Relaxed point defects in Co3In2 (R-3m)

Each is one defect in a periodic cell, named by the atoms that it adds and removes. Nearby atoms may have rearranged, and its site needn't be the most stable one. Unless it was free, the lattice is the bulk crystal's, which may come from another functional.

One Co vacancy (Co35In24, net moment 54.3 μB), relaxed in r2SCAN:
59
Lattice="-2.6151 -7.5491 6.5139 -7.8453 1.5098 6.5139 -7.8453 -1.5098 -6.5139" pbc="T T T"
In -7.837 -1.513 -4.572
Co -10.46 -4.559 -2.263
Co -11.785 -2.265 -2.28
Co -9.167 -2.3 -2.263
Co -6.489 -2.29 -2.264
In -7.835 -4.511 -1.925
In -10.471 -6.042 0.031
In -5.204 -3.06 -0.011
In -10.491 -3.018 -0.008
In -7.842 -1.551 -0.01
In -13.08 -1.472 0.017
In -2.609 -1.522 0.02
In -13.085 -4.522 1.873
In -7.921 -4.484 1.9
In -5.193 -0.034 1.862
In -10.385 0.138 1.919
Co -7.788 -0.139 2.218
Co -11.742 -6.776 2.286
Co -9.177 -6.774 2.273
Co -6.573 -6.721 2.293
Co -10.501 -4.535 2.289
Co -5.294 -4.543 2.285
Co -6.523 -2.28 2.256
Co -3.89 -2.315 2.261
Co -1.334 -2.296 2.262
Co -14.354 -2.246 2.263
Co -11.779 -2.216 2.258
Co -9.184 -2.22 2.26
Co -2.604 -0.051 2.267
Co -13.036 0.013 2.271
Co -13.057 -3.049 4.234
Co -11.745 -0.753 4.242
Co -9.149 -0.73 4.249
Co -15.7 -7.516 4.259
Co -10.465 -7.527 4.268
Co -5.285 -7.485 4.278
Co -16.993 -5.293 4.257
Co -14.408 -5.309 4.251
Co -11.776 -5.297 4.296
Co -9.178 -5.294 4.272
Co -6.528 -5.284 4.259
Co -3.998 -5.27 4.271
Co -7.847 -2.974 4.254
Co -6.568 -0.728 4.251
In -13.057 -7.588 4.587
In -7.892 -7.565 4.63
In -10.45 -3.019 4.595
In -5.235 -2.975 4.624
In -7.831 -4.501 6.519
In -7.84 -1.477 6.537
In -10.46 -6.055 6.599
In -5.225 -6.051 6.577
In -15.698 -6.022 6.555
In -13.058 -4.561 6.571
In -10.52 -3.153 8.427
Co -9.014 -5.276 8.735
Co -6.535 -5.291 8.793
Co -7.863 -3.029 8.785
In -10.526 -6 10.835

One In vacancy (Co36In23, net moment 57.7 μB), relaxed in r2SCAN:
59
Lattice="-2.6151 -7.5491 6.5139 -7.8453 1.5098 6.5139 -7.8453 -1.5098 -6.5139" pbc="T T T"
Co -7.866 -1.511 -4.02
Co -10.499 -4.55 -2.277
Co -11.807 -2.296 -2.276
Co -6.45 -2.269 -2.24
In -7.929 -4.386 -1.888
In -10.452 -6.067 0.024
In -10.466 -3.024 -0.019
In -5.204 -3.023 0.042
In -13.094 -1.497 0.028
In -7.84 -1.509 -0.032
In -2.59 -1.493 0
In -13.07 -4.53 1.872
In -7.851 -4.549 1.891
In -10.493 -0.001 1.868
In -5.218 0.014 1.881
Co -9.13 -2.25 2.222
Co -11.717 -6.883 2.283
Co -9.206 -6.872 2.268
Co -6.528 -6.786 2.277
Co -10.473 -4.58 2.265
Co -5.215 -4.553 2.26
Co -14.44 -2.171 2.293
Co -11.826 -2.249 2.268
Co -6.546 -2.243 2.277
Co -3.842 -2.227 2.303
Co -1.293 -2.131 2.306
Co -13.18 -0.01 2.268
Co -7.851 -0.021 2.268
Co -2.499 -0.037 2.276
Co -5.216 -7.57 4.238
Co -11.794 -5.329 4.249
Co -13.128 -3.035 4.248
Co -7.869 -2.985 4.247
Co -11.785 -0.76 4.243
Co -9.149 -0.76 4.24
Co -15.646 -7.563 4.26
Co -10.416 -7.463 4.271
Co -16.95 -5.257 4.266
Co -14.395 -5.307 4.261
Co -9.153 -5.276 4.255
Co -6.532 -5.281 4.252
Co -3.932 -5.297 4.252
Co -6.563 -0.75 4.26
In -10.49 -3.034 4.544
In -12.978 -7.715 4.605
In -7.82 -7.527 4.621
In -5.258 -3.043 4.615
In -15.705 -6.056 6.539
In -5.202 -6.053 6.513
In -10.449 -6.021 6.546
In -13.091 -4.541 6.535
In -7.819 -4.499 6.549
In -7.853 -1.465 6.546
In -10.43 -3.027 8.418
Co -11.788 -5.278 8.774
Co -9.102 -5.261 8.8
Co -6.508 -5.281 8.804
Co -7.817 -2.991 8.8
In -10.441 -6.011 11.091
